Relaxed structures from a DFT study of an As dangling bond (backed by one As, one Ga and one In) near the interface of Al2O3 on As-terminated In0.5Ga0.5As(001)

They can include metastable forms and reference structures, such as a clean host or a free molecule. Learned potentials proposed many of the starting structures, and made any amorphous part.

A reaction's end (Al58As56Ga24H5In24O81, charge +1), relaxed in r2SCAN:
248
Lattice="11.849 0 0 0 11.7451 0 -0.5169 -0.4714 31.2563" pbc="T T T"
As 7.96 2.403 0.122
As 0.953 0.781 0.225
As 4.082 4.732 0.178
As 8.017 7.7 0.301
As 10.593 4.818 0.384
H 5.174 5.769 0.403
As 0.564 6.539 0.502
As 3.402 9.305 0.601
As 9.057 9.729 1.34
Ga 8.645 0.434 1.399
In 11.801 2.774 1.567
In 5.66 8.537 1.555
Ga 2.628 11.423 1.585
In 5.639 2.987 1.684
Ga 2.541 5.705 1.885
Ga 8.948 5.874 1.877
In 11.551 8.568 2.048
As 4.152 1.215 2.979
As 10.082 1.391 3.138
As 7.345 4.376 3.144
As 4.11 7.097 3.216
As 7.388 9.774 3.196
As 1.455 4.043 3.299
As 1.374 10.097 3.301
As 10.118 7.089 3.612
In 5.824 11.634 4.543
Ga 8.68 2.826 4.612
Ga 2.878 2.622 4.676
In 5.676 5.656 4.734
Ga 2.797 8.597 4.688
In 11.558 11.538 4.687
In -0.052 5.523 4.843
Ga 8.667 8.505 4.932
As 1.422 1.216 6.114
As 7.377 1.302 6.092
As 4.229 10.106 6.051
As 4.157 4.112 6.183
As 10.048 4.156 6.203
As 1.474 7.14 6.197
As 10.036 10.08 6.226
As 7.248 7.076 6.282
In 11.702 2.69 7.634
Ga 2.803 5.635 7.629
Ga 2.82 11.52 7.583
Ga 8.697 11.574 7.636
In 5.772 2.689 7.661
Ga 8.688 5.642 7.68
In 11.682 8.592 7.662
In 5.709 8.654 7.684
As 4.153 1.227 9.104
As 10.081 1.251 9.092
As 1.415 4.207 9.087
As 7.335 4.187 9.134
As 4.137 7.111 9.089
As 10.051 7.136 9.114
As 1.463 10.068 9.083
As 7.338 10.126 9.108
Ga 2.79 2.74 10.54
Ga 8.739 2.736 10.554
In 11.635 5.641 10.578
In 5.717 5.673 10.597
Ga 2.781 8.556 10.564
Ga 8.701 8.648 10.579
In -0.153 11.537 10.556
In 5.761 11.552 10.636
As 1.398 1.327 12
As 7.374 1.345 12.043
As 1.373 7.116 12.02
As 7.311 7.172 12.019
As 4.185 9.988 12.011
As 10.095 10.108 12.043
As 10.082 4.143 12.066
As 4.131 4.179 12.061
Ga 2.801 11.537 13.318
Ga 8.666 5.66 13.415
Ga 8.779 -0.074 13.492
Ga 2.684 5.614 13.493
In -0.18 8.606 13.523
In -0.155 2.732 13.621
In 5.803 2.795 13.575
In 5.761 8.585 13.621
As 4.142 1.204 14.798
As 1.425 10.213 14.826
As 4.011 7.059 14.944
As 9.972 7.098 14.873
As 7.425 10.228 14.895
As 1.396 4.201 15.148
As 7.32 4.382 15.064
As 10.132 1.292 15.159
Ga 8.79 8.739 16.321
Ga 2.853 8.818 16.268
In 5.635 -0.24 16.373
Ga 2.785 2.476 16.423
Ga 8.702 2.895 16.471
In 11.534 5.751 16.48
In 5.528 5.682 16.601
In -0.085 11.472 16.64
As 0.761 7.936 17.504
As 6.582 7.952 17.506
H 8.422 0.301 17.753
As 2.126 0.546 17.804
As 7.316 1.339 17.771
As 4.555 3.477 17.777
As 10.644 9.419 17.937
As 4.655 9.571 17.854
As 9.973 4.507 18.232
H 1.087 7.64 18.954
Al 3 3.988 19.436
O 9.628 -0.23 19.732
O 1.4 4.7 19.736
Al -0.171 3.776 19.846
O 6.872 5.926 19.82
Al 8.628 5.74 19.949
Al 6.916 7.881 19.9
O 0 1.99 19.955
Al 1.571 1.084 20.084
Al 7.47 1.773 20.193
O 6.942 9.659 20.165
O 4.546 0.397 20.304
O 8.769 7.515 20.392
Al 10.409 1.073 20.491
O 9.14 2.357 20.51
O 3.817 5.205 20.544
Al 8.345 10.697 20.507
Al 5.649 10.872 20.639
Al 4.507 2.017 20.728
O 2.735 2.533 20.658
O 6.112 2.838 20.697
Al 5.47 5.789 20.871
O 7.152 0.2 20.97
Al 2.125 5.886 21.026
O 5.456 7.557 21.083
O 1.14 -0.076 21.296
O 2.636 7.562 21.404
O 11.144 3.907 21.57
O 8.747 4.995 21.579
O 0.383 6.439 21.583
Al 9.849 8.278 21.647
O -0.308 8.937 21.85
O 9.123 9.896 21.88
Al 9.341 3.361 21.995
Al 4.145 8.367 22
O 4.752 10.081 22.02
O 10.495 0.761 22.272
O 6.245 5.173 22.399
Al 1.083 7.895 22.385
Al 0.648 10.445 22.379
O 4.418 2.702 22.481
Al 6.183 3.37 22.451
O 1.976 4.793 22.478
O 7.8 2.594 22.633
Al 0.179 5.033 22.606
Al 2.701 3.222 22.705
Al 7.935 5.938 22.89
O 9.281 7.205 22.982
O 1.935 9.441 23.031
Al 9.733 10.871 23.22
Al 11.405 1.865 23.331
O 1.234 2.44 23.301
Al 4.807 11.027 23.58
O 5.9 0.801 23.735
O 10.105 3.033 23.653
O 4.104 7.775 23.709
O 11.408 10.772 23.832
O 8.483 0.052 24.023
Al 7.494 1.51 23.99
O 3.542 0.564 24.103
O 1.241 7.329 24.082
O 7.084 7.076 24.238
O 6.115 3.216 24.306
O 8.329 4.899 24.35
O 11.442 5.215 24.295
Al 4.635 1.999 24.404
O 6.146 10.068 24.393
Al 2.586 8.614 24.549
O 9.053 9.468 24.538
O 3.212 3.345 24.59
Al 8.801 7.747 24.621
Al 5.386 7.241 24.78
Al 9.961 4.331 24.867
O 3.772 10.02 24.85
O -0.065 1.455 25.031
Al 7.729 10.49 24.996
Al 6.681 4.72 25.057
Al 1.514 2.444 25.191
O 5.101 5.536 25.247
Al 0.832 6.096 25.307
Al -0.144 -0.243 25.412
Al 3.018 -0.243 25.654
O 7.92 1.729 25.775
Al 3.603 4.657 25.776
O 2.493 5.953 25.934
O 1.357 10.796 25.931
O 9.546 7.016 25.979
Al 5.317 9.906 26.001
O 4.934 2.034 26.236
O 0.981 3.757 26.215
O 2.447 1.357 26.262
O 5.328 8.144 26.313
O 2.235 8.489 26.306
O 9.875 3.514 26.425
O 10.308 0.064 26.502
Al 9.554 1.716 26.567
O 7.111 10.303 26.635
Al 6.562 2.418 26.682
O 6.834 4.182 26.71
O 0.311 6.733 26.895
O 4.407 11.174 26.881
Al 10.617 7.582 27.217
O 11.151 9.286 27.247
Al 1.14 9.605 27.325
O 3.501 3.906 27.43
Al 3.497 2.088 27.502
Al 2.163 7.039 27.45
Al 1.106 3.71 27.958
Al 5.222 7.68 28.045
Al 10.617 10.841 28.02
O 3.846 6.589 28.244
O 9.379 2.002 28.34
Al 9.697 3.775 28.263
Al 6.769 4.921 28.306
Al 7.676 10.1 28.316
O 6.886 2.098 28.352
O 6.613 6.654 28.42
O 0.468 11.169 28.372
O 8.391 8.562 28.502
O 1.84 2.178 28.598
O 1.782 8.497 28.644
Al 4.749 11.292 28.644
O 11.355 4.165 28.668
O 8.472 4.975 28.747
O 1.693 5.343 28.7
O 9.044 11.195 28.749
O 10.35 6.818 28.822
O 4.722 9.221 28.782
O 4.44 1.41 28.885
Al 3.619 4.948 28.942
O 6.537 11.279 29.045
Al 8.012 0.915 29.147
Al 8.45 6.92 29.099
O 5.422 4.189 29.179
O 2.987 11.092 29.208
Al 1.554 0.508 29.331
Al -0.071 5.793 29.319
Al 5.664 2.449 29.613
Al 3.07 9.32 29.569
H 10.636 9.152 29.988
H 10.983 9.726 30.331

A reaction's end (Al58As56Ga24H5In24O81, charge +1), relaxed in r2SCAN:
248
Lattice="11.849 0 0 0 11.7451 0 -0.5169 -0.4714 31.2563" pbc="T T T"
As 7.96 2.403 0.121
As 0.952 0.78 0.224
As 4.082 4.728 0.177
As 8.018 7.698 0.301
As 10.591 4.815 0.382
H 5.178 5.761 0.401
As 0.561 6.537 0.501
As 3.403 9.305 0.601
As 9.055 9.727 1.34
Ga 8.646 0.435 1.397
In 11.802 2.773 1.567
In 5.661 8.537 1.556
Ga 2.627 11.421 1.584
In 5.639 2.985 1.684
Ga 2.54 5.705 1.883
Ga 8.949 5.872 1.878
In 11.551 8.566 2.048
As 4.151 1.214 2.978
As 10.082 1.39 3.137
As 7.346 4.374 3.143
As 4.11 7.095 3.214
As 7.387 9.775 3.196
As 1.456 4.043 3.298
As 1.374 10.095 3.301
As 10.118 7.088 3.612
In 5.823 11.635 4.543
Ga 8.68 2.824 4.612
Ga 2.879 2.621 4.676
In 5.676 5.655 4.733
Ga 2.798 8.595 4.687
In 11.559 11.537 4.686
In -0.052 5.522 4.842
Ga 8.667 8.505 4.93
As 1.423 1.215 6.114
As 7.377 1.301 6.092
As 4.23 10.105 6.051
As 4.158 4.111 6.183
As 10.049 4.154 6.203
As 1.476 7.138 6.196
As 10.037 10.079 6.226
As 7.248 7.075 6.281
In 11.702 2.688 7.634
Ga 2.804 5.634 7.629
Ga 2.821 11.519 7.583
Ga 8.698 11.573 7.636
In 5.773 2.689 7.662
Ga 8.689 5.641 7.68
In 11.684 8.591 7.661
In 5.71 8.653 7.684
As 4.154 1.226 9.104
As 10.081 1.25 9.092
As 1.416 4.206 9.086
As 7.337 4.187 9.134
As 4.138 7.11 9.088
As 10.053 7.135 9.113
As 1.464 10.067 9.083
As 7.339 10.124 9.108
Ga 2.791 2.74 10.54
Ga 8.74 2.735 10.554
In 11.636 5.64 10.578
In 5.719 5.672 10.597
Ga 2.782 8.555 10.563
Ga 8.702 8.648 10.578
In -0.152 11.537 10.556
In 5.762 11.551 10.636
As 1.399 1.326 11.999
As 7.374 1.345 12.044
As 1.373 7.115 12.02
As 7.313 7.171 12.019
As 4.186 9.987 12.011
As 10.096 10.107 12.042
As 10.083 4.143 12.066
As 4.131 4.179 12.061
Ga 2.802 11.536 13.318
Ga 8.667 5.659 13.415
Ga 8.78 -0.075 13.492
Ga 2.685 5.613 13.493
In -0.179 8.606 13.523
In -0.154 2.731 13.62
In 5.804 2.795 13.575
In 5.762 8.584 13.621
As 4.143 1.203 14.798
As 1.426 10.212 14.826
As 4.011 7.058 14.944
As 9.973 7.097 14.874
As 7.427 10.227 14.895
As 1.397 4.2 15.149
As 7.321 4.381 15.064
As 10.133 1.291 15.158
Ga 8.791 8.738 16.321
Ga 2.854 8.817 16.267
In 5.636 -0.241 16.373
Ga 2.785 2.474 16.423
Ga 8.703 2.893 16.47
In 11.535 5.75 16.48
In 5.529 5.681 16.601
In -0.085 11.47 16.64
As 0.763 7.935 17.504
As 6.583 7.951 17.505
H 8.423 0.299 17.751
As 2.127 0.545 17.805
As 7.317 1.337 17.771
As 4.555 3.474 17.777
As 10.646 9.418 17.937
As 4.655 9.57 17.854
As 9.972 4.504 18.231
H 1.09 7.639 18.954
Al 2.998 3.986 19.434
O 9.627 -0.234 19.733
O 1.398 4.697 19.735
Al -0.172 3.772 19.845
O 6.871 5.924 19.819
Al 8.627 5.738 19.947
Al 6.916 7.878 19.899
O -0.001 1.986 19.954
Al 1.57 1.08 20.085
Al 7.47 1.77 20.194
O 6.94 9.656 20.166
O 4.545 0.395 20.303
O 8.768 7.512 20.392
Al 10.408 1.068 20.491
O 9.141 2.353 20.509
O 3.815 5.204 20.542
Al 8.343 10.694 20.508
Al 5.647 10.869 20.639
Al 4.507 2.016 20.724
O 2.733 2.531 20.659
O 6.112 2.836 20.695
Al 5.469 5.786 20.869
O 7.15 0.197 20.97
Al 2.123 5.884 21.024
O 5.455 7.555 21.083
O 1.139 -0.08 21.297
O 2.634 7.559 21.405
O 11.143 3.903 21.568
O 8.746 4.991 21.577
O 0.382 6.436 21.583
Al 9.847 8.275 21.647
O -0.31 8.932 21.853
O 9.121 9.893 21.88
Al 9.341 3.357 21.993
Al 4.144 8.363 22
O 4.75 10.079 22.02
O 10.494 0.757 22.272
Al 6.182 3.367 22.449
O 6.244 5.171 22.397
Al 1.08 7.89 22.388
Al 0.645 10.441 22.38
O 4.418 2.7 22.479
O 1.975 4.79 22.475
O 7.798 2.59 22.629
Al 0.179 5.029 22.604
Al 2.7 3.218 22.699
Al 7.935 5.934 22.887
O 9.277 7.203 22.982
O 1.93 9.437 23.035
Al 9.731 10.868 23.221
Al 11.404 1.861 23.329
O 1.233 2.438 23.298
Al 4.805 11.024 23.58
O 5.898 0.799 23.736
O 10.102 3.028 23.651
O 4.103 7.772 23.709
O 11.406 10.77 23.833
O 8.481 0.049 24.023
Al 7.492 1.509 23.989
O 3.54 0.562 24.102
O 1.241 7.32 24.084
O 7.082 7.066 24.244
O 6.115 3.214 24.305
O 8.33 4.894 24.346
O 11.44 5.21 24.292
Al 4.634 1.998 24.402
O 6.144 10.065 24.393
O 9.049 9.464 24.539
O 3.21 3.343 24.587
Al 8.798 7.743 24.622
Al 2.583 8.609 24.551
Al 5.383 7.237 24.782
Al 9.96 4.326 24.865
O 3.769 10.017 24.85
O -0.066 1.455 25.031
Al 7.726 10.487 24.996
Al 6.681 4.722 25.054
Al 1.514 2.445 25.187
O 5.099 5.532 25.246
Al 0.834 6.083 25.309
Al -0.145 -0.243 25.412
Al 3.016 -0.244 25.652
O 7.92 1.728 25.774
Al 3.603 4.654 25.775
O 2.497 5.954 25.935
O 1.355 10.796 25.933
O 9.545 7.012 25.979
Al 5.313 9.904 26.001
O 4.932 2.035 26.235
O 0.983 3.765 26.209
O 2.445 1.357 26.26
O 5.324 8.142 26.314
O 2.232 8.489 26.307
O 9.876 3.511 26.423
O 10.307 0.062 26.501
Al 9.553 1.714 26.566
O 7.108 10.301 26.635
Al 6.561 2.42 26.68
O 6.835 4.183 26.707
O 0.311 6.727 26.894
O 4.405 11.174 26.88
Al 10.618 7.578 27.214
O 11.149 9.283 27.246
Al 1.138 9.604 27.326
O 3.498 3.904 27.43
Al 3.496 2.087 27.501
Al 2.163 7.039 27.45
Al 1.107 3.712 27.954
Al 5.221 7.679 28.047
Al 10.614 10.838 28.018
O 3.845 6.589 28.246
O 9.377 2.001 28.339
O 6.884 2.098 28.35
Al 9.696 3.774 28.262
Al 6.769 4.92 28.304
Al 7.672 10.1 28.317
O 6.612 6.653 28.421
O 0.464 11.168 28.372
O 8.385 8.562 28.506
O 1.835 2.177 28.594
O 1.78 8.495 28.644
Al 4.747 11.291 28.643
O 11.355 4.165 28.664
O 8.471 4.974 28.746
O 1.692 5.343 28.7
O 9.041 11.195 28.748
O 10.348 6.818 28.821
O 4.721 9.222 28.782
O 4.437 1.409 28.884
Al 3.618 4.947 28.942
O 6.534 11.28 29.045
Al 8.01 0.915 29.145
Al 8.449 6.92 29.1
O 5.421 4.188 29.177
O 2.984 11.091 29.206
Al 1.55 0.507 29.329
Al -0.072 5.792 29.317
Al 5.663 2.447 29.611
Al 3.069 9.32 29.568
H 10.632 9.16 29.985
H 10.984 9.731 30.327

A reaction's end (Al58As56Ga24H5In24O81, charge +1), relaxed in r2SCAN:
248
Lattice="11.849 0 0 0 11.7451 0 -0.5169 -0.4714 31.2563" pbc="T T T"
As 0.968 0.753 0.21
As 7.884 2.037 0.196
As 4.135 4.731 0.23
H 5.258 5.751 0.349
As 8.106 7.73 0.29
As 10.796 4.976 0.444
As 0.813 6.66 0.57
As 9.598 9.697 0.634
As 3.559 9.489 0.693
In 0.007 2.804 1.553
In 5.845 8.731 1.62
Ga 8.527 0.028 1.736
In 5.743 2.994 1.698
Ga 2.69 11.57 1.657
Ga 9.038 5.992 1.88
Ga 2.69 5.756 1.968
In 11.692 8.696 1.959
As 4.151 1.361 3.05
As 10.115 1.423 3.076
As 7.439 4.448 3.111
As 4.232 7.235 3.226
As 7.3 10.209 3.237
As 1.456 4.144 3.315
As 1.435 10.207 3.331
As 10.167 7.315 3.55
Ga 8.734 2.859 4.583
In 5.694 -0.05 4.671
In 11.613 -0.059 4.69
Ga 2.879 2.764 4.716
In 5.777 5.753 4.718
Ga 2.842 8.693 4.707
In 11.759 5.668 4.805
Ga 8.688 8.788 4.807
As 7.364 1.4 6.089
As 1.452 1.337 6.157
As 4.214 4.243 6.179
As 10.055 4.254 6.174
As 1.49 7.222 6.18
As 7.325 7.265 6.194
As 4.163 10.19 6.171
As 10.081 10.225 6.219
Ga 8.702 -0.053 7.623
In 11.704 2.813 7.633
Ga 2.832 5.737 7.62
Ga 8.708 5.778 7.627
In 11.701 8.691 7.639
In 5.802 2.802 7.668
In 5.748 8.733 7.68
Ga 2.79 11.621 7.652
As 4.177 1.334 9.117
As 10.089 1.36 9.091
As 1.443 4.305 9.085
As 7.361 4.321 9.117
As 4.16 7.204 9.092
As 10.076 7.232 9.099
As 1.441 10.156 9.121
As 7.367 10.218 9.105
Ga 2.807 2.833 10.546
Ga 8.749 2.846 10.542
In -0.171 -0.111 10.57
In 5.78 -0.107 10.629
In 11.653 5.732 10.567
In 5.729 5.76 10.6
Ga 2.795 8.644 10.565
Ga 8.721 8.735 10.572
As 1.412 1.407 12.001
As 7.393 1.432 12.037
As 1.389 7.196 12.024
As 7.332 7.253 12.02
As 4.205 10.071 12.01
As 10.101 4.234 12.065
As 4.146 4.266 12.075
As 10.104 10.184 12.061
Ga 2.811 -0.137 13.316
Ga 8.68 5.737 13.418
Ga 8.783 0 13.493
Ga 2.693 5.696 13.5
In -0.165 8.675 13.532
In -0.143 2.809 13.614
In 5.814 2.863 13.571
In 5.774 8.657 13.616
As 4.155 1.267 14.798
As 1.453 10.271 14.838
As 9.99 7.16 14.891
As 7.44 10.286 14.901
As 4.027 7.134 14.957
As 7.335 4.443 15.065
As 10.149 1.356 15.152
As 1.409 4.268 15.152
Ga 8.809 8.802 16.335
Ga 2.864 8.872 16.301
In 5.645 -0.188 16.365
Ga 2.796 2.54 16.416
Ga 8.716 2.946 16.46
In 11.544 5.798 16.495
In -0.076 -0.219 16.629
In 5.536 5.731 16.596
As 0.775 7.984 17.521
As 6.605 7.985 17.519
H 8.436 0.34 17.73
As 7.332 1.38 17.748
As 2.135 0.605 17.794
As 4.564 3.519 17.784
As 4.703 9.626 17.886
As 10.666 9.478 17.954
As 9.985 4.513 18.235
H 1.105 7.695 18.972
Al 2.986 3.966 19.44
O 9.589 -0.264 19.749
Al -0.183 3.738 19.846
O 1.383 4.672 19.756
O 6.869 5.889 19.823
Al 6.915 7.834 19.911
O -0.014 1.951 19.968
Al 8.626 5.703 19.963
Al 1.571 1.058 20.085
Al 7.451 1.738 20.168
O 6.936 9.598 20.198
O 4.486 0.369 20.318
O 8.772 7.473 20.405
Al 10.391 1.034 20.488
O 9.123 2.316 20.514
Al 8.311 10.659 20.531
Al 5.587 10.806 20.546
O 3.796 5.165 20.575
Al 4.491 1.986 20.74
O 2.717 2.516 20.69
O 6.098 2.802 20.701
O 7.095 0.162 20.918
Al 5.46 5.74 20.869
Al 2.105 5.845 21.051
O 5.442 7.503 21.084
O 1.153 -0.118 21.289
O 2.617 7.517 21.43
O 11.121 3.867 21.57
O 8.724 4.95 21.595
O 0.363 6.411 21.619
Al 9.847 8.236 21.659
O -0.31 8.907 21.88
O 9.121 9.858 21.892
Al 9.323 3.318 21.993
Al 4.138 8.31 22.006
O 4.722 10.026 21.972
O 10.497 0.711 22.273
O 6.226 5.13 22.404
Al 1.076 7.857 22.425
Al 0.675 10.407 22.377
O 4.408 2.669 22.492
Al 6.176 3.33 22.451
O 1.939 4.746 22.499
O 7.789 2.546 22.64
Al 0.143 4.991 22.61
Al 2.678 3.173 22.686
Al 7.909 5.891 22.908
O 9.288 7.145 22.987
O 1.936 9.397 23.061
Al 9.774 10.846 23.201
Al 11.388 1.818 23.344
O 1.219 2.378 23.313
Al 4.82 10.975 23.514
O 5.891 0.738 23.723
O 10.087 2.986 23.653
O 4.103 7.708 23.72
O 11.448 10.757 23.84
O 8.494 -0.004 23.995
O 3.535 0.528 24.034
Al 7.478 1.443 23.977
O 1.245 7.308 24.135
O 7.087 7.058 24.214
O 6.1 3.143 24.305
O 11.411 5.172 24.301
O 6.167 9.992 24.319
Al 4.624 1.958 24.382
O 8.292 4.843 24.378
O 3.192 3.312 24.595
Al 8.803 7.694 24.613
Al 2.603 8.568 24.585
O 9.103 9.41 24.556
Al 5.395 7.157 24.772
O 3.794 9.981 24.788
Al 9.933 4.273 24.876
Al 7.743 10.416 24.94
O -0.103 1.43 25.069
Al 6.669 4.6 25.113
Al 1.504 2.425 25.183
O 5.113 5.464 25.281
Al 0.82 6.029 25.311
Al -0.097 -0.275 25.42
Al 3.064 -0.26 25.572
O 7.876 1.611 25.774
Al 3.581 4.616 25.798
Al 5.34 9.817 25.923
O 1.407 10.763 25.95
O 2.479 5.927 25.96
O 9.522 6.915 25.964
O 2.438 1.308 26.221
O 4.899 1.948 26.232
O 0.946 3.743 26.194
O 5.332 8.065 26.308
O 9.818 3.41 26.413
O 2.374 8.515 26.403
O 10.291 -0.079 26.464
Al 9.516 1.601 26.531
O 7.118 10.208 26.57
Al 6.526 2.272 26.72
O 6.804 4.031 26.752
O 4.436 11.089 26.801
O 0.294 6.741 26.857
Al 10.533 7.342 27.279
O 3.459 3.839 27.433
Al 3.466 2.019 27.498
Al 2.087 7.021 27.47
Al 1.634 9.84 27.508
O 10.957 9.075 27.751
Al 1.033 3.643 27.943
Al 5.162 7.552 28.03
Al 10.544 10.851 28.039
Al 9.609 3.625 28.25
O 9.309 1.843 28.303
O 3.743 6.517 28.29
Al 7.629 9.934 28.255
O 0.387 11.149 28.328
O 6.799 1.927 28.391
Al 6.674 4.731 28.369
O 8.259 8.356 28.413
O 1.793 2.107 28.546
O 6.496 6.465 28.456
H -0.318 8.857 28.519
Al 4.71 11.118 28.56
O 11.27 3.979 28.666
O 1.696 8.437 28.712
O 8.967 11.053 28.738
O 8.383 4.795 28.803
O 1.586 5.198 28.761
O 4.654 9.105 28.768
O 2.776 10.843 28.819
O 4.331 1.204 28.895
O 10.273 6.595 28.865
Al 3.503 4.857 28.985
O 6.477 11.095 28.981
Al 8.338 6.758 29.138
Al 7.91 0.74 29.176
O 5.328 3.974 29.202
Al 1.487 0.479 29.3
Al -0.23 5.526 29.544
Al 3.059 9.162 29.648
Al 5.576 2.238 29.684
H 9.532 9.38 30.461

A reaction's end (Al58As56Ga24H5In24O81, charge +1), relaxed in r2SCAN:
248
Lattice="11.849 0 0 0 11.7451 0 -0.5169 -0.4714 31.2563" pbc="T T T"
As 0.945 0.738 0.219
As 7.967 2.124 0.238
As 4.145 4.696 0.19
As 8.156 7.7 0.294
As 10.68 4.829 0.393
H 5.254 5.72 0.383
As 0.686 6.514 0.503
As 3.493 9.354 0.613
As 9.636 9.691 0.726
In -0.015 2.754 1.572
In 5.791 8.726 1.592
Ga 2.667 11.46 1.6
In 5.723 2.941 1.709
Ga 8.532 0.059 1.761
Ga 2.645 5.708 1.908
Ga 9.041 5.897 1.886
In 11.721 8.573 1.983
As 4.121 1.285 3.017
As 10.116 1.396 3.125
As 7.405 4.405 3.128
As 4.203 7.179 3.194
As 7.297 10.171 3.203
As 1.444 4.11 3.303
As 1.432 10.138 3.325
As 10.147 7.236 3.56
Ga 8.709 2.823 4.604
Ga 2.87 2.712 4.689
In 5.736 5.711 4.715
Ga 2.836 8.633 4.699
In 11.611 11.616 4.691
In 5.683 11.653 4.652
In 11.754 5.613 4.821
Ga 8.676 8.737 4.795
As 1.444 1.29 6.142
As 7.342 1.351 6.091
As 4.189 4.191 6.174
As 10.041 4.21 6.186
As 1.48 7.179 6.184
As 7.302 7.222 6.181
As 4.157 10.142 6.157
As 10.063 10.172 6.216
Ga 8.687 -0.099 7.619
In 11.695 2.76 7.63
Ga 2.816 5.69 7.62
Ga 8.691 5.742 7.623
In 11.687 8.646 7.639
Ga 2.783 11.576 7.639
In 5.782 2.758 7.666
In 5.736 8.693 7.676
As 4.16 1.29 9.114
As 10.074 1.315 9.086
As 1.427 4.26 9.084
As 7.344 4.281 9.111
As 4.147 7.163 9.086
As 10.058 7.192 9.099
As 1.429 10.118 9.112
As 7.351 10.177 9.104
Ga 2.793 2.791 10.543
Ga 8.735 2.809 10.535
In 11.668 -0.15 10.566
In 5.767 -0.145 10.628
In 5.715 5.722 10.597
In 11.638 5.692 10.563
Ga 2.781 8.605 10.558
Ga 8.707 8.699 10.571
As 1.396 1.371 11.999
As 7.379 1.399 12.033
As 1.375 7.159 12.019
As 7.317 7.218 12.017
As 4.189 10.035 12.007
As 4.133 4.227 12.069
As 10.086 4.196 12.061
As 10.089 10.15 12.057
Ga 2.797 -0.17 13.312
Ga 8.667 5.704 13.412
Ga 8.771 -0.031 13.49
Ga 2.682 5.658 13.495
In -0.178 8.643 13.525
In -0.155 2.776 13.612
In 5.802 2.83 13.569
In 5.76 8.623 13.613
As 4.14 1.236 14.795
As 1.436 10.241 14.832
As 9.976 7.131 14.883
As 7.424 10.259 14.896
As 4.014 7.098 14.951
As 7.324 4.414 15.061
As 10.137 1.326 15.152
As 1.397 4.235 15.151
Ga 2.853 8.844 16.288
Ga 8.794 8.773 16.325
In 5.627 -0.22 16.363
Ga 2.783 2.505 16.419
Ga 8.705 2.92 16.458
In 11.534 5.775 16.487
In -0.085 -0.247 16.631
In 5.529 5.706 16.595
As 0.762 7.959 17.515
As 6.588 7.967 17.515
H 8.421 0.314 17.723
As 7.317 1.355 17.745
As 2.128 0.571 17.801
As 4.559 3.49 17.778
As 10.649 9.449 17.945
As 4.673 9.597 17.876
As 9.977 4.506 18.237
H 1.089 7.667 18.966
Al 2.991 3.969 19.431
O 9.591 -0.249 19.728
O 1.389 4.674 19.742
Al -0.179 3.746 19.846
O 6.869 5.897 19.826
Al 6.908 7.847 19.907
O -0.01 1.957 19.961
Al 8.627 5.713 19.958
Al 1.568 1.056 20.089
Al 7.457 1.745 20.161
O 6.925 9.617 20.191
O 4.5 0.374 20.317
O 8.759 7.485 20.412
Al 10.39 1.047 20.477
O 9.125 2.332 20.501
Al 8.315 10.672 20.508
O 3.805 5.174 20.56
Al 5.604 10.83 20.597
Al 4.5 1.998 20.719
O 2.724 2.522 20.679
O 6.107 2.814 20.687
O 7.11 0.175 20.933
Al 5.464 5.752 20.873
Al 2.11 5.858 21.029
O 5.442 7.518 21.085
O 1.144 -0.109 21.303
O 2.615 7.532 21.41
O 11.137 3.861 21.579
O 8.745 4.964 21.591
O 0.362 6.406 21.583
Al 9.839 8.257 21.656
O -0.318 8.904 21.861
O 9.116 9.881 21.876
Al 9.328 3.321 21.99
Al 4.131 8.327 21.997
O 4.72 10.046 22.006
O 10.486 0.736 22.261
Al 6.182 3.336 22.439
O 6.243 5.139 22.406
Al 1.063 7.85 22.403
Al 0.645 10.407 22.377
O 4.421 2.673 22.48
O 1.96 4.768 22.485
O 7.793 2.557 22.634
Al 0.161 5.005 22.605
Al 2.699 3.194 22.662
Al 7.935 5.915 22.896
O 9.297 7.173 22.998
O 1.906 9.391 23.059
Al 9.729 10.874 23.203
Al 11.413 1.84 23.308
O 1.242 2.413 23.284
Al 4.78 10.993 23.561
O 5.88 0.756 23.741
O 10.087 2.978 23.652
O 4.096 7.731 23.707
O 11.404 10.763 23.823
O 8.463 0.035 24.016
Al 7.46 1.491 24.003
O 3.523 0.53 24.099
O 1.243 7.248 24.092
O 7.085 7.07 24.21
O 6.126 3.154 24.299
O 11.416 5.17 24.296
Al 4.625 1.964 24.403
O 8.329 4.875 24.368
O 6.118 10.031 24.379
O 9.051 9.454 24.517
O 3.219 3.318 24.587
Al 8.791 7.736 24.619
Al 2.569 8.551 24.559
Al 5.389 7.186 24.757
O 3.745 9.978 24.846
Al 9.954 4.265 24.859
O -0.049 1.449 25.02
Al 7.707 10.45 24.952
Al 6.688 4.645 25.061
Al 1.53 2.435 25.167
O 5.126 5.484 25.242
Al 0.862 5.977 25.316
Al -0.129 -0.247 25.389
Al 3.005 -0.27 25.649
O 7.886 1.661 25.812
Al 3.622 4.622 25.781
O 2.536 5.939 25.942
O 1.344 10.772 25.947
O 9.464 7.069 26.049
Al 5.272 9.842 25.973
O 4.929 2.012 26.247
O 1 3.792 26.169
O 2.443 1.342 26.255
O 5.311 8.085 26.294
O 2.215 8.461 26.318
O 9.863 3.459 26.427
O 10.31 0.041 26.471
Al 9.528 1.671 26.568
O 7.117 10.167 26.603
Al 6.548 2.359 26.749
O 6.838 4.12 26.713
O 0.315 6.673 26.872
O 4.419 11.149 26.854
Al 10.657 7.525 27.202
O 11.132 9.245 27.315
O 3.485 3.883 27.44
Al 1.142 9.582 27.351
Al 3.487 2.069 27.509
Al 2.17 7.002 27.463
Al 1.131 3.714 27.93
Al 5.23 7.632 28.03
Al 10.626 10.856 27.984
Al 9.716 3.707 28.275
Al 6.764 4.868 28.294
O 3.871 6.546 28.258
Al 7.599 10.153 28.27
O 9.402 1.937 28.351
O 6.906 2.1 28.427
O 6.689 6.636 28.359
O 0.46 11.154 28.371
O 1.828 2.164 28.578
O 11.368 4.144 28.635
Al 4.722 11.296 28.619
O 1.695 5.338 28.689
O 1.793 8.463 28.657
O 8.368 8.594 28.733
O 4.744 9.184 28.749
O 9.027 11.137 28.714
O 8.466 4.882 28.763
O 10.319 6.791 28.818
O 4.442 1.398 28.884
Al 3.626 4.915 28.974
O 6.502 11.284 29.003
Al 8.031 0.906 29.218
O 5.426 4.163 29.181
Al 8.459 6.733 29.168
O 2.974 11.062 29.156
Al 1.546 0.494 29.338
Al -0.078 5.748 29.363
H 8.954 8.916 29.456
Al 3.093 9.295 29.568
Al 5.658 2.416 29.701
H 9.808 9.408 30.626
